Relaxed structures: Si0.53125Ge0.46875/Si0.25Ge0.71875Sn0.03125 on Ge(001)

Each layer is strained to the substrate's lattice, and an alloy is one quasirandom cell.

A superlattice of the two layers (Ge58Si36Sn2), relaxed in r2SCAN:
96
Lattice="7.9903 0 0 0 7.9903 0 0 0 33.0897" pbc="T T T"
Ge 0.02 0.005 0.706
Si 3.977 4.007 0.693
Si 3.978 7.979 0.699
Ge 0.02 3.989 0.76
Ge 5.964 0.002 2.082
Si 2.043 4.001 2.063
Ge 5.946 3.994 2.09
Si 2.027 7.985 2.053
Si 2.041 1.999 3.361
Si 5.953 1.999 3.437
Si 1.992 5.992 3.371
Si 6.001 5.991 3.435
Ge 0.021 2.025 4.714
Si 3.977 1.997 4.748
Si 0.018 5.967 4.708
Ge 3.979 5.997 4.759
Si 3.963 0.032 6.081
Si 0.033 4.027 6.076
Si 3.964 3.966 6.081
Ge 0.033 7.959 6.078
Si 2.03 0.002 7.427
Ge 5.958 0.003 7.43
Si 2.003 3.997 7.409
Ge 5.988 3.996 7.41
Ge 1.981 2 8.773
Ge 6.007 2.001 8.837
Ge 2.045 5.994 8.774
Ge 5.945 5.993 8.837
Si 0.018 1.99 10.154
Ge 3.974 2.005 10.227
Ge 0.019 6.006 10.153
Si 3.973 5.99 10.225
Ge 0.037 3.966 11.502
Ge 0.034 0.034 11.551
Si 3.961 4.028 11.564
Si 3.96 7.963 11.559
Si 2.022 0.004 12.93
Ge 5.965 0.002 12.916
Si 1.995 3.997 12.895
Ge 5.996 4 12.878
Si 2.016 2.02 14.226
Si 5.973 2.021 14.247
Si 1.956 5.977 14.219
Si 6.032 5.977 14.251
Si 3.996 2.093 15.528
Ge 3.989 5.904 15.515
Ge 7.988 2 15.598
Si 0.004 5.989 15.6
Sn 3.998 0.021 16.99
Ge 4 3.975 16.993
Ge 7.986 4.023 17.002
Ge 7.988 7.959 17.003
Ge 2.001 3.991 18.409
Ge 5.989 4.019 18.44
Ge 1.917 0 18.486
Ge 6.073 7.959 18.506
Ge 1.999 5.975 19.843
Ge 1.981 2.011 19.857
Ge 6.008 2.002 19.863
Si 5.991 5.982 19.851
Ge 7.966 5.976 21.208
Ge 0.003 2.004 21.275
Ge 3.991 1.989 21.276
Ge 4.019 5.995 21.255
Si 3.998 3.997 22.622
Ge 7.987 4.013 22.628
Ge 0.023 7.961 22.65
Si 3.973 7.982 22.648
Ge 2.013 4.024 23.992
Ge 5.977 4.022 23.997
Si 2.026 7.955 24.013
Ge 5.963 7.96 24.02
Ge 1.967 1.981 25.372
Ge 6.025 2.011 25.393
Si 2.02 6.001 25.366
Si 5.972 5.976 25.387
Ge 3.996 2.074 26.736
Si 3.993 5.911 26.67
Ge 0.003 5.997 26.735
Si 7.989 1.994 26.787
Ge 7.982 0.016 28.173
Ge -0.001 3.981 28.153
Ge 3.996 4.04 28.153
Sn 4.004 7.946 28.186
Ge 1.998 4.007 29.569
Ge 5.993 4.032 29.593
Ge 1.907 7.986 29.66
Ge 6.084 7.958 29.697
Ge 1.994 2.021 31.008
Ge 5.996 2.022 31.022
Ge 1.973 5.975 31.023
Si 6.015 5.973 31.033
Ge 0.006 2.028 32.417
Ge 3.988 1.998 32.44
Ge 4.017 5.993 32.401
Ge 7.966 5.962 32.426
